Relaxed structures: F-43m InSb(110) on Fd-3m Si(111)

4 cells of InSb(110) on 10 of Si(111), with [001] along [1-21]; the film is strained by +4.0% and +1.9% in the plane and −1.8% along its normal. The learned potential PET-MAD placed the film on the substrate, for up to three pairs of terminations. DFT then relaxed up to 6 Å on each side of the interface, with the rest of the substrate held and the rest of the film rigid, and the same atoms of each slab alone.

The interface (10 H, 40 In, 40 Sb and 160 Si atoms), relaxed in r2SCAN+rVV10:
250
Lattice="0 6.6516 0 -19.2015 0 0 0 0 60.48" pbc="T T F"
H -19.19 0.006 6.689
H -15.35 0.006 6.689
H -11.509 0.006 6.689
H -7.669 0.006 6.689
H -3.829 0.006 6.689
H -17.27 3.332 6.689
H -13.429 3.332 6.689
H -9.589 3.332 6.689
H -5.749 3.332 6.689
H -1.909 3.332 6.689
Si -19.193 0.004 8.183
Si -15.352 0.004 8.183
Si -11.512 0.004 8.183
Si -7.672 0.004 8.183
Si -3.832 0.004 8.183
Si -17.273 3.33 8.183
Si -13.432 3.33 8.183
Si -9.592 3.33 8.183
Si -5.752 3.33 8.183
Si -1.911 3.33 8.183
Si -17.274 1.111 8.939
Si -13.433 1.111 8.939
Si -9.593 1.111 8.939
Si -5.753 1.111 8.939
Si -1.913 1.111 8.939
Si -19.194 4.437 8.939
Si -15.354 4.437 8.939
Si -11.513 4.437 8.939
Si -7.673 4.437 8.939
Si -3.833 4.437 8.939
Si -17.272 1.112 11.288
Si -13.432 1.112 11.288
Si -9.591 1.112 11.288
Si -5.751 1.112 11.288
Si -1.911 1.112 11.288
Si -19.192 4.438 11.288
Si -15.352 4.438 11.288
Si -11.512 4.438 11.288
Si -7.671 4.438 11.288
Si -3.831 4.438 11.288
Si -19.192 2.22 12.067
Si -15.352 2.22 12.067
Si -11.511 2.22 12.067
Si -7.671 2.22 12.067
Si -3.831 2.22 12.067
Si -17.272 5.546 12.067
Si -13.431 5.546 12.067
Si -9.591 5.546 12.067
Si -5.751 5.546 12.067
Si -1.911 5.546 12.067
Si -15.361 2.217 14.414
Si -11.521 2.217 14.414
Si -7.681 2.217 14.414
Si -3.84 2.217 14.414
Si 0 2.217 14.414
Si -17.281 5.543 14.414
Si -13.441 5.543 14.414
Si -9.601 5.543 14.414
Si -5.76 5.543 14.414
Si -1.92 5.543 14.414
Si -15.361 0 15.198
Si -11.521 0 15.198
Si -7.681 0 15.198
Si -3.84 0 15.198
Si 0 0 15.198
Si -17.281 3.326 15.198
Si -13.441 3.326 15.198
Si -9.601 3.326 15.198
Si -5.76 3.326 15.198
Si -1.92 3.326 15.198
Si -15.361 0 17.55
Si -11.521 0 17.55
Si -7.681 0 17.55
Si -3.84 0 17.55
Si 0 0 17.55
Si -17.281 3.326 17.55
Si -13.441 3.326 17.55
Si -9.601 3.326 17.55
Si -5.76 3.326 17.55
Si -1.92 3.326 17.55
Si -17.281 1.109 18.334
Si -13.441 1.109 18.334
Si -9.601 1.109 18.334
Si -5.76 1.109 18.334
Si -1.92 1.109 18.334
Si -15.361 4.434 18.334
Si -11.521 4.434 18.334
Si -7.681 4.434 18.334
Si -3.84 4.434 18.334
Si 0 4.434 18.334
Si -17.281 1.109 20.685
Si -13.441 1.109 20.685
Si -9.601 1.109 20.685
Si -5.76 1.109 20.685
Si -1.92 1.109 20.685
Si -15.361 4.434 20.685
Si -11.521 4.434 20.685
Si -7.681 4.434 20.685
Si -3.84 4.434 20.685
Si 0 4.434 20.685
Si -15.361 2.217 21.469
Si -11.521 2.217 21.469
Si -7.681 2.217 21.469
Si -3.84 2.217 21.469
Si 0 2.217 21.469
Si -17.281 5.543 21.469
Si -13.441 5.543 21.469
Si -9.601 5.543 21.469
Si -5.76 5.543 21.469
Si -1.92 5.543 21.469
Si -15.361 2.217 23.821
Si -11.521 2.217 23.821
Si -7.681 2.217 23.821
Si -3.84 2.217 23.821
Si 0 2.217 23.821
Si -17.281 5.543 23.821
Si -13.441 5.543 23.821
Si -9.601 5.543 23.821
Si -5.76 5.543 23.821
Si -1.92 5.543 23.821
Si -15.361 0 24.605
Si -11.521 0 24.605
Si -7.681 0 24.605
Si -3.84 0 24.605
Si 0 0 24.605
Si -17.281 3.326 24.605
Si -13.441 3.326 24.605
Si -9.601 3.326 24.605
Si -5.76 3.326 24.605
Si -1.92 3.326 24.605
Si -17.294 3.323 26.944
Si -19.195 6.624 26.944
Si -15.353 6.596 26.943
Si -11.511 6.634 26.941
Si -13.466 3.344 26.958
Si -9.618 3.347 26.984
Si -5.765 3.344 26.986
Si -1.918 3.329 26.973
Si -7.68 6.648 26.965
Si -3.829 6.641 26.962
Si -17.253 1.09 27.63
Si -13.44 1.107 27.617
Si -9.609 1.114 27.715
Si -5.751 1.111 27.721
Si -1.898 1.099 27.719
Si -19.193 4.424 27.777
Si -15.402 4.386 27.81
Si -11.559 4.442 27.8
Si -7.696 4.444 27.82
Si -3.831 4.436 27.807
Si -17.278 1.068 29.948
Si -13.421 1.116 29.924
Si -9.628 1.141 30.049
Si -5.739 1.13 30.058
Si -1.849 1.115 30.055
Si -19.125 4.449 30.146
Si -15.472 4.414 30.22
Si -7.715 4.447 30.224
Si -3.801 4.432 30.202
Si -11.609 4.453 30.19
Si -15.355 2.083 30.782
Si -19.112 2.215 30.842
Si -13.579 5.613 30.843
Si -11.566 2.215 30.866
Si -7.689 2.187 30.882
Si -3.781 2.181 30.875
Si -9.688 5.592 30.902
Si -5.745 5.574 30.895
Si -1.838 5.553 30.893
Si -17.322 5.657 31.048
Sb -14.555 0.057 33.018
In -18.345 0.944 33.014
In -7.826 1.322 33.318
In -12.08 1.448 33.291
In -3.529 1.355 33.319
Sb -1.47 6.044 33.427
Sb -10.005 6.174 33.411
Sb -5.671 6.162 33.412
Sb -17.465 2.698 35.243
In -15.111 4.663 35.214
Sb -12.686 2.992 35.535
In -0.659 4.301 35.528
Sb -7.88 2.891 35.593
Sb -3.142 2.887 35.593
In -10.255 4.405 35.572
In -5.508 4.406 35.582
In -17.507 1.133 37.736
In -12.707 1.133 37.736
In -7.907 1.133 37.736
In -3.106 1.133 37.736
Sb -15.107 6.175 37.735
Sb -10.307 6.175 37.735
Sb -5.506 6.175 37.735
Sb -0.706 6.175 37.735
Sb -17.507 2.849 40.002
Sb -12.707 2.849 40.002
Sb -7.906 2.849 40.002
Sb -3.106 2.849 40.002
In -15.107 4.458 40.003
In -10.307 4.458 40.003
In -5.506 4.458 40.003
In -0.706 4.458 40.003
In -17.507 1.133 42.269
In -12.707 1.133 42.269
In -7.907 1.133 42.269
In -3.106 1.133 42.269
Sb -15.107 6.175 42.269
Sb -10.307 6.175 42.269
Sb -5.506 6.175 42.269
Sb -0.706 6.175 42.269
Sb -17.507 2.849 44.536
Sb -12.707 2.849 44.536
Sb -7.906 2.849 44.536
Sb -3.106 2.849 44.536
In -15.107 4.458 44.536
In -10.307 4.458 44.536
In -5.506 4.458 44.536
In -0.706 4.458 44.536
In -17.507 1.133 46.803
In -12.707 1.133 46.803
In -7.907 1.133 46.803
In -3.106 1.133 46.803
Sb -15.107 6.175 46.803
Sb -10.307 6.175 46.803
Sb -5.506 6.175 46.803
Sb -0.706 6.175 46.803
Sb -17.507 2.849 49.07
Sb -12.707 2.849 49.07
Sb -7.906 2.849 49.07
Sb -3.106 2.849 49.07
In -15.107 4.458 49.07
In -10.307 4.458 49.07
In -5.506 4.458 49.07
In -0.706 4.458 49.07
Sb -15.101 6.226 51.317
Sb -10.301 6.226 51.317
Sb -5.5 6.226 51.317
Sb -0.7 6.226 51.317
In -17.501 1.171 51.384
In -12.701 1.171 51.384
In -7.9 1.171 51.384
In -3.1 1.171 51.384
In -15.107 3.989 53.02
In -10.306 3.989 53.02
In -5.506 3.989 53.02
In -0.706 3.989 53.02
Sb -17.503 2.675 53.813
Sb -12.703 2.675 53.813
Sb -7.902 2.675 53.813
Sb -3.102 2.675 53.813

The strained slab of F-43m InSb(110) alone (40 In and 40 Sb atoms), relaxed in r2SCAN+rVV10:
80
Lattice="0 6.6516 0 -19.2015 0 0 0 0 34.56" pbc="T T F"
Sb -15.116 5.968 6.874
Sb -10.316 5.966 6.871
Sb -5.514 5.968 6.874
Sb -0.713 5.968 6.873
In -17.514 0.636 7.665
In -12.715 0.632 7.667
In -7.914 0.63 7.668
In -3.113 0.633 7.667
In -15.1 4.466 9.301
In -10.301 4.467 9.299
In -5.499 4.467 9.3
In -0.699 4.466 9.3
Sb -17.504 2.871 9.368
Sb -12.702 2.87 9.368
Sb -7.904 2.872 9.368
Sb -3.103 2.87 9.368
In -17.509 1.105 11.612
In -12.709 1.105 11.612
In -7.908 1.105 11.612
In -3.108 1.105 11.612
Sb -15.109 6.148 11.611
Sb -10.308 6.148 11.611
Sb -5.508 6.148 11.611
Sb -0.708 6.148 11.611
Sb -17.509 2.822 13.878
Sb -12.709 2.822 13.878
Sb -7.908 2.822 13.878
Sb -3.108 2.822 13.878
In -15.109 4.431 13.879
In -10.309 4.431 13.879
In -5.508 4.431 13.879
In -0.708 4.431 13.879
In -17.509 1.105 16.145
In -12.709 1.105 16.145
In -7.908 1.105 16.145
In -3.108 1.105 16.145
Sb -15.109 6.148 16.145
Sb -10.308 6.148 16.145
Sb -5.508 6.148 16.145
Sb -0.708 6.148 16.145
Sb -17.509 2.822 18.412
Sb -12.709 2.822 18.412
Sb -7.908 2.822 18.412
Sb -3.108 2.822 18.412
In -15.109 4.431 18.412
In -10.309 4.431 18.412
In -5.508 4.431 18.412
In -0.708 4.431 18.412
In -17.509 1.105 20.679
In -12.709 1.105 20.679
In -7.908 1.105 20.679
In -3.108 1.105 20.679
Sb -15.109 6.148 20.679
Sb -10.308 6.148 20.679
Sb -5.508 6.148 20.679
Sb -0.708 6.148 20.679
Sb -17.509 2.822 22.946
Sb -12.709 2.822 22.946
Sb -7.908 2.822 22.946
Sb -3.108 2.822 22.946
In -15.109 4.431 22.946
In -10.309 4.431 22.946
In -5.508 4.431 22.946
In -0.708 4.431 22.946
Sb -15.103 6.199 25.193
Sb -10.302 6.199 25.193
Sb -5.502 6.199 25.193
Sb -0.702 6.199 25.193
In -17.503 1.143 25.26
In -12.703 1.143 25.26
In -7.902 1.143 25.26
In -3.102 1.143 25.26
In -15.109 3.962 26.896
In -10.308 3.962 26.896
In -5.508 3.962 26.896
In -0.708 3.962 26.896
Sb -17.505 2.648 27.689
Sb -12.705 2.648 27.689
Sb -7.904 2.648 27.689
Sb -3.104 2.648 27.689
